Relaxed structures: P-3m1 CaMg2Bi2(0001) on P21/c Ca3WO6(001)

5 cells of CaMg2Bi2(0001) on 3 of Ca3WO6(001), with [1-100] along [110]; the film is strained by +2.8% and −3.6% in the plane and +0.5% along its normal. The learned potential PET-MAD placed the film on the substrate, for up to three pairs of terminations. DFT then relaxed up to 6 Å on each side of the interface, with the rest of the substrate held and the rest of the film rigid, and the same atoms of each slab alone.

The interface (30 Bi, 60 Ca, 30 Mg, 90 O and 15 W atoms), relaxed in r2SCAN+rVV10:
225
Lattice="5.5181 5.8114 0 -11.0363 5.8114 0 0 0 56" pbc="T T F"
O -4.57 4.418 7.224
O 0.948 4.418 7.224
O -4.57 10.23 7.224
Ca -2.726 3.073 7.793
Ca 2.792 3.073 7.793
O -9.401 6.942 7.754
O -3.882 6.942 7.754
O 1.636 6.942 7.754
Ca -2.726 8.884 7.793
W -10.748 5.799 8.192
W -5.23 5.799 8.192
W 0.288 5.799 8.192
O -0.918 1.487 8.387
O -6.436 7.299 8.387
O -0.918 7.299 8.387
O -6.842 4.713 8.499
O -1.324 4.713 8.499
O 4.194 4.713 8.499
Ca -5.584 3.156 9.913
Ca -0.066 3.156 9.913
O -10.141 5.412 9.863
O -4.623 5.412 9.863
O 0.895 5.412 9.863
Ca -7.972 6.225 9.854
Ca -2.453 6.225 9.854
Ca 3.065 6.225 9.854
Ca -5.584 8.967 9.913
O -3.275 2.666 10.098
O 2.243 2.665 10.098
O -3.275 8.477 10.098
O -7.238 4.499 11.393
O -1.72 4.499 11.393
O 3.798 4.499 11.393
O -1.116 1.844 11.473
O -6.634 7.655 11.473
O -1.116 7.655 11.473
W -2.679 2.919 11.908
W -8.197 8.73 11.908
W -2.679 8.73 11.908
Ca -10.945 5.791 11.982
Ca -5.427 5.791 11.982
Ca 0.091 5.791 11.982
O -4.234 3.921 12.329
O 1.284 3.921 12.329
O -4.234 9.733 12.329
O -9.1 7.113 12.491
O -3.582 7.113 12.491
O 1.936 7.113 12.491
O -2.033 3.217 13.72
O -7.551 9.028 13.72
O -2.033 9.028 13.72
Ca 0.178 2.558 13.868
Ca -5.34 8.369 13.868
Ca 0.178 8.369 13.868
Ca -8.284 5.464 13.965
Ca -2.766 5.464 13.965
Ca 2.752 5.464 13.965
O -0.555 0.311 14.114
O -6.073 6.122 14.114
O -0.555 6.122 14.114
O -4.524 4.208 15.342
O 0.994 4.208 15.342
O -4.524 10.019 15.342
O -9.39 6.827 15.504
O -3.872 6.827 15.504
O 1.646 6.827 15.504
Ca -2.686 2.906 15.908
W -10.963 5.811 15.908
W -5.445 5.811 15.908
W 0.073 5.811 15.908
Ca -8.204 8.717 15.908
Ca -2.686 8.717 15.908
O -7.018 4.796 16.313
O -1.499 4.796 16.313
O 4.019 4.796 16.313
O -0.847 1.604 16.475
O -6.365 7.415 16.475
O -0.847 7.415 16.475
O -10.335 5.5 17.703
O -4.817 5.5 17.703
O 0.702 5.5 17.703
Ca -5.549 3.253 17.948
Ca -0.031 3.253 17.948
Ca -8.123 6.159 17.852
Ca -2.605 6.159 17.852
Ca 2.913 6.159 17.852
Ca -5.549 9.065 17.948
O -3.338 2.595 18.097
O 2.18 2.595 18.097
O -3.338 8.406 18.097
O -7.307 4.51 19.326
O -1.789 4.51 19.326
O 3.729 4.51 19.326
O -1.137 1.89 19.488
O -6.655 7.701 19.488
O -1.137 7.701 19.488
W -2.71 2.906 19.892
Ca -10.987 5.811 19.892
Ca -5.469 5.811 19.892
Ca 0.049 5.811 19.892
W -8.228 8.717 19.892
W -2.71 8.717 19.892
O -4.283 3.921 20.296
O 1.235 3.921 20.296
O -4.283 9.733 20.296
O -9.149 7.113 20.458
O -3.631 7.113 20.458
O 1.887 7.113 20.458
O -2.077 3.201 21.685
O -2.077 9.033 21.679
O -7.598 9.059 21.676
Ca -5.401 8.357 21.831
Ca 0.134 8.357 21.805
Ca 0.125 2.578 21.858
Ca -2.754 5.445 21.869
Ca -8.342 5.482 21.99
Ca 2.618 5.454 21.99
O -6.177 6.129 21.961
O -0.497 6.053 22.107
O 4.867 6.131 22.128
O -4.602 4.224 23.195
O 0.941 4.113 23.448
O -3.805 6.773 23.355
O -4.612 10.09 23.519
O 1.573 6.788 23.606
O -9.554 6.876 23.64
W -5.46 5.862 23.757
Ca -2.723 8.7 23.832
Ca -2.795 2.995 23.919
W 5.372 5.84 23.929
Ca -8.098 8.618 23.853
W -0.028 5.745 23.951
O -6.141 7.614 24.049
O -7.106 4.871 24.153
O -1.662 4.883 24.197
O 3.812 4.867 24.298
O -0.996 1.665 24.498
O -0.883 7.373 24.514
O -4.977 5.63 25.52
Ca 0.597 2.863 25.686
Ca -5.711 3.415 25.74
Ca -2.823 6.265 25.668
Ca 2.59 6.463 25.74
O 0.555 5.292 25.788
Ca -8.419 5.778 25.756
Ca -5.499 8.977 25.764
O -5.195 11.428 25.879
O -3.602 2.865 26
O -8.208 8.017 26.041
O -3.283 8.544 25.992
Mg -3.417 3.443 27.831
Mg 0.298 5.3 27.834
Mg 5.224 5.958 27.828
Mg -7.76 7.878 27.943
Mg -3.028 8.614 27.942
Bi -6.635 4.828 28.589
Bi -2.273 5.877 28.83
Bi 0.747 2.543 28.961
Bi 2.482 6.717 28.985
Bi -5.576 9.252 29.065
Ca -0.387 7.833 30.643
Ca -4.857 6.555 30.73
Ca -9.181 5.449 30.753
Ca -1.581 3.153 30.939
Ca 2.887 4.225 30.898
Bi -4.137 3.911 32.643
Bi -2.988 8.545 32.615
Bi -0.774 0.418 32.668
Bi 0.308 5.095 32.657
Bi -7.404 7.376 32.657
Mg 1.04 2.414 33.659
Mg -6.685 4.739 33.659
Mg -2.271 5.901 33.659
Mg 2.144 7.064 33.659
Mg -5.581 9.388 33.659
Mg -4.094 3.878 35.62
Mg 0.32 5.041 35.62
Mg 4.735 6.203 35.62
Mg -7.405 7.365 35.62
Mg -2.991 8.528 35.62
Bi 1.048 2.378 36.623
Bi -6.677 4.703 36.623
Bi -2.263 5.865 36.623
Bi 2.152 7.027 36.623
Bi -5.574 9.352 36.623
Ca -1.527 3.146 38.483
Ca 2.887 4.309 38.483
Ca -9.253 5.471 38.483
Ca -4.838 6.633 38.483
Ca -0.424 7.795 38.483
Bi -0.792 0.429 40.342
Bi -4.103 3.915 40.342
Bi 0.312 5.078 40.342
Bi -7.413 7.402 40.342
Bi -2.999 8.565 40.342
Mg 1.04 2.414 41.345
Mg -6.685 4.739 41.345
Mg -2.271 5.901 41.345
Mg 2.144 7.064 41.345
Mg -5.581 9.388 41.345
Mg -4.094 3.878 43.306
Mg 0.32 5.041 43.306
Mg 4.735 6.203 43.306
Mg -7.405 7.365 43.306
Mg -2.991 8.528 43.306
Bi 1.048 2.378 44.309
Bi -6.677 4.703 44.309
Bi -2.263 5.865 44.309
Bi 2.152 7.027 44.309
Bi -5.574 9.352 44.309
Ca -1.525 3.162 46.182
Ca 2.889 4.324 46.182
Ca -9.251 5.486 46.182
Ca -4.836 6.649 46.182
Ca -0.422 7.811 46.182
Bi -0.789 0.429 48.165
Bi -4.099 3.916 48.165
Bi 0.315 5.078 48.165
Bi -7.41 7.403 48.165
Bi -2.996 8.565 48.165
Mg 1.04 2.429 48.797
Mg -6.686 4.753 48.797
Mg -2.271 5.916 48.797
Mg 2.143 7.078 48.797
Mg -5.582 9.402 48.797

The strained slab of P-3m1 CaMg2Bi2(0001) alone (30 Bi, 15 Ca and 30 Mg atoms), relaxed in r2SCAN+rVV10:
75
Lattice="5.5181 5.8114 0 -11.0363 5.8114 0 0 0 34.56" pbc="T T F"
Mg -4.118 3.873 6.973
Mg 0.295 5.038 6.963
Mg 4.712 6.199 6.967
Mg -7.43 7.363 6.968
Mg -3.015 8.526 6.967
Bi 1.024 2.388 7.599
Bi -6.702 4.712 7.601
Bi -2.286 5.873 7.6
Bi 2.129 7.032 7.606
Bi -5.597 9.359 7.602
Ca -1.538 3.114 9.584
Ca 2.874 4.282 9.581
Ca -9.264 5.438 9.585
Ca -4.851 6.602 9.585
Ca -0.437 7.762 9.586
Bi -4.119 3.906 11.454
Bi 0.296 5.069 11.455
Bi 4.711 6.231 11.455
Bi -7.43 7.394 11.454
Bi -3.015 8.555 11.455
Mg 1.022 2.418 12.459
Mg -6.704 4.742 12.459
Mg -2.289 5.904 12.459
Mg 2.126 7.067 12.459
Mg -5.6 9.391 12.459
Mg -4.113 3.882 14.42
Mg 0.302 5.044 14.42
Mg 4.716 6.206 14.42
Mg -7.424 7.368 14.42
Mg -3.009 8.531 14.42
Bi 1.03 2.381 15.423
Bi -6.696 4.706 15.423
Bi -2.281 5.868 15.423
Bi 2.133 7.031 15.423
Bi -5.592 9.355 15.423
Ca -1.546 3.15 17.284
Ca 2.869 4.312 17.284
Ca -9.271 5.474 17.284
Ca -4.857 6.636 17.284
Ca -0.442 7.799 17.284
Bi -0.81 0.432 19.143
Bi -4.121 3.919 19.143
Bi 0.293 5.081 19.143
Bi -7.432 7.405 19.143
Bi -3.017 8.568 19.143
Mg 1.022 2.418 20.145
Mg -6.704 4.742 20.145
Mg -2.289 5.904 20.145
Mg 2.126 7.067 20.145
Mg -5.6 9.391 20.145
Mg -4.113 3.882 22.106
Mg 0.302 5.044 22.106
Mg 4.716 6.206 22.106
Mg -7.424 7.368 22.106
Mg -3.009 8.531 22.106
Bi 1.03 2.381 23.109
Bi -6.696 4.706 23.109
Bi -2.281 5.868 23.109
Bi 2.133 7.031 23.109
Bi -5.592 9.355 23.109
Ca -1.544 3.165 24.982
Ca 2.871 4.327 24.982
Ca -9.269 5.49 24.982
Ca -4.855 6.652 24.982
Ca -0.44 7.814 24.982
Bi -0.807 0.432 26.965
Bi -4.118 3.919 26.965
Bi 0.296 5.082 26.965
Bi -7.429 7.406 26.965
Bi -3.014 8.569 26.965
Mg 1.021 2.432 27.597
Mg -6.704 4.757 27.597
Mg -2.29 5.919 27.597
Mg 2.125 7.081 27.597
Mg -5.601 9.406 27.597

The interface (30 Bi, 60 Ca, 30 Mg, 90 O and 15 W atoms), relaxed in r2SCAN+rVV10:
225
Lattice="5.5181 5.8114 0 -11.0363 5.8114 0 0 0 56" pbc="T T F"
O -10.364 5.48 7.439
O -4.846 5.48 7.439
O 0.672 5.48 7.439
O -3.129 2.595 7.761
O 2.389 2.595 7.761
Ca -5.265 3.37 7.804
Ca 0.253 3.37 7.804
Ca -8.356 6.123 7.78
Ca -2.838 6.123 7.78
Ca 2.68 6.123 7.78
O -3.129 8.407 7.761
Ca -5.266 9.181 7.804
O -7.267 4.553 9.055
O -1.749 4.553 9.055
O 3.769 4.553 9.055
O -0.961 1.985 9.238
O -6.479 7.796 9.238
O -0.961 7.796 9.238
W -2.589 2.909 9.561
Ca -10.963 5.834 9.567
Ca -5.445 5.834 9.567
Ca 0.073 5.834 9.567
W -8.107 8.72 9.561
W -2.589 8.72 9.561
O -4.219 3.881 9.944
O 1.299 3.881 9.944
O -4.219 9.692 9.944
O -9.005 7.046 10.044
O -3.487 7.046 10.044
O 2.031 7.046 10.044
O -2.042 3.202 11.389
O -7.56 9.013 11.389
O -2.042 9.013 11.389
Ca 0.183 2.562 11.515
Ca -5.335 8.374 11.515
Ca 0.183 8.374 11.515
Ca -8.279 5.456 11.614
Ca -2.761 5.456 11.614
Ca 2.757 5.456 11.614
O -0.554 0.319 11.774
O -6.073 6.13 11.774
O -0.554 6.13 11.774
O -4.524 4.208 12.991
O 0.994 4.208 12.991
O -4.524 10.019 12.991
O -9.39 6.827 13.153
O -3.872 6.827 13.153
O 1.646 6.827 13.153
Ca -2.686 2.906 13.558
W -10.963 5.811 13.558
W -5.445 5.811 13.558
W 0.073 5.811 13.558
Ca -8.204 8.717 13.558
Ca -2.686 8.717 13.558
O -7.018 4.796 13.962
O -1.499 4.796 13.962
O 4.019 4.796 13.962
O -0.847 1.604 14.124
O -6.365 7.415 14.124
O -0.847 7.415 14.124
O -10.335 5.5 15.352
O -4.817 5.5 15.352
O 0.702 5.5 15.352
Ca -8.123 6.159 15.501
Ca -2.605 6.159 15.501
Ca 2.913 6.159 15.501
Ca -5.549 3.253 15.598
Ca -0.031 3.253 15.598
Ca -5.549 9.065 15.598
O -3.338 2.595 15.746
O 2.18 2.595 15.746
O -3.338 8.406 15.746
O -7.307 4.51 16.975
O -1.789 4.51 16.975
O 3.729 4.51 16.975
O -1.137 1.89 17.137
O -6.655 7.701 17.137
O -1.137 7.701 17.137
W -2.71 2.906 17.541
Ca -10.987 5.811 17.541
Ca -5.469 5.811 17.541
Ca 0.049 5.811 17.541
W -8.228 8.717 17.541
W -2.71 8.717 17.541
O -4.283 3.921 17.945
O 1.235 3.921 17.945
O -4.283 9.733 17.945
O -9.149 7.113 18.108
O -3.631 7.113 18.108
O 1.887 7.113 18.108
O -2.082 3.217 19.336
O -7.6 9.028 19.336
O -2.082 9.028 19.336
Ca 0.129 2.558 19.485
Ca -5.389 8.369 19.485
Ca 0.129 8.369 19.485
Ca -8.333 5.464 19.581
Ca -2.815 5.464 19.581
Ca 2.703 5.464 19.581
O -6.122 6.122 19.73
O -0.604 6.122 19.73
O 4.915 6.122 19.73
O -4.573 4.208 20.958
O 0.945 4.208 20.958
O -4.573 10.019 20.958
O -3.911 6.813 21.149
O 1.597 6.83 21.067
O -9.388 6.773 21.169
Ca -2.69 2.859 21.46
W -5.487 5.82 21.529
W 0.04 5.833 21.521
Ca -8.259 8.727 21.458
Ca -2.729 8.723 21.472
W -11.016 5.812 21.562
O -1.543 4.774 21.909
O -0.835 1.624 22.034
O -7.035 4.757 22.015
O 3.978 4.79 22
O -6.438 7.417 22.046
O -0.917 7.451 21.984
O 0.569 5.648 23.322
O -10.389 5.505 23.387
O -4.905 5.569 23.354
Ca -2.62 6.082 23.424
Ca -8.183 6.195 23.385
Ca -5.514 3.242 23.468
O -3.374 2.562 23.582
O 2.051 2.572 23.576
Ca -0.153 3.32 23.569
O -3.47 8.5 23.636
Ca -5.713 9.064 23.61
Ca 2.842 6.104 23.667
O -1.279 7.711 24.777
O -1.761 4.448 24.914
O -1.268 1.805 24.957
O 3.823 4.403 25.008
O -6.974 7.56 24.996
W -2.822 2.939 25.349
W 2.576 2.997 25.307
O 1.174 4.13 25.442
W -2.874 8.546 25.355
O -4.326 3.93 25.633
Ca -5.477 5.936 25.606
Ca 0.037 0.067 25.684
O -7.477 4.346 25.704
Ca -0.1 5.969 25.68
O -4.541 9.245 25.942
O -3.356 6.84 25.969
O 1.873 7.115 25.958
O -9.393 7.463 26.209
Mg -2.912 5.945 27.74
Mg -5.614 9.027 27.652
Mg -7.356 4.561 27.795
Mg 1.935 6.91 27.913
Mg 0.875 2.238 27.955
Bi -1.841 3.26 28.367
Bi 2.775 4.192 28.599
Bi -0.864 7.725 28.602
Bi -5.439 6.444 28.851
Bi -9.765 5.352 28.985
Ca -4.526 3.812 30.543
Ca -0.11 5.029 30.487
Ca 4.298 6.122 30.677
Ca -7.865 7.341 30.693
Ca -3.434 8.438 30.651
Bi -2.692 5.754 32.449
Bi 1.702 6.937 32.424
Bi 0.587 2.32 32.452
Bi -7.108 4.599 32.479
Bi -6.012 9.257 32.51
Mg -1.976 3.118 33.472
Mg 2.438 4.28 33.472
Mg -9.702 5.442 33.472
Mg -5.287 6.605 33.472
Mg -0.873 7.767 33.472
Mg 0.615 2.257 35.433
Mg -7.111 4.582 35.433
Mg -2.696 5.744 35.433
Mg 1.718 6.907 35.433
Mg -6.007 9.231 35.433
Bi -1.968 3.082 36.436
Bi 2.446 4.244 36.436
Bi -9.694 5.406 36.436
Bi -5.279 6.569 36.436
Bi -0.865 7.731 36.436
Ca -4.544 3.85 38.297
Ca -0.13 5.012 38.297
Ca 4.285 6.174 38.297
Ca -7.855 7.337 38.297
Ca -3.44 8.499 38.297
Bi 0.606 2.295 40.155
Bi -7.119 4.619 40.155
Bi -2.705 5.781 40.155
Bi 1.71 6.944 40.155
Bi -6.016 9.268 40.155
Mg -1.976 3.118 41.158
Mg 2.438 4.28 41.158
Mg -9.702 5.442 41.158
Mg -5.287 6.605 41.158
Mg -0.873 7.767 41.158
Mg 0.615 2.257 43.119
Mg -7.111 4.582 43.119
Mg -2.696 5.744 43.119
Mg 1.718 6.907 43.119
Mg -6.007 9.231 43.119
Bi -1.968 3.082 44.122
Bi 2.446 4.244 44.122
Bi -9.694 5.406 44.122
Bi -5.279 6.569 44.122
Bi -0.865 7.731 44.122
Ca -4.542 3.865 45.995
Ca -0.128 5.028 45.995
Ca 4.287 6.19 45.995
Ca -7.853 7.352 45.995
Ca -3.438 8.514 45.995
Bi 0.609 2.295 47.978
Bi -7.116 4.62 47.978
Bi -2.701 5.782 47.978
Bi 1.713 6.944 47.978
Bi -6.012 9.269 47.978
Mg -1.977 3.132 48.61
Mg 2.438 4.295 48.61
Mg -9.702 5.457 48.61
Mg -5.288 6.619 48.61
Mg -0.873 7.782 48.61
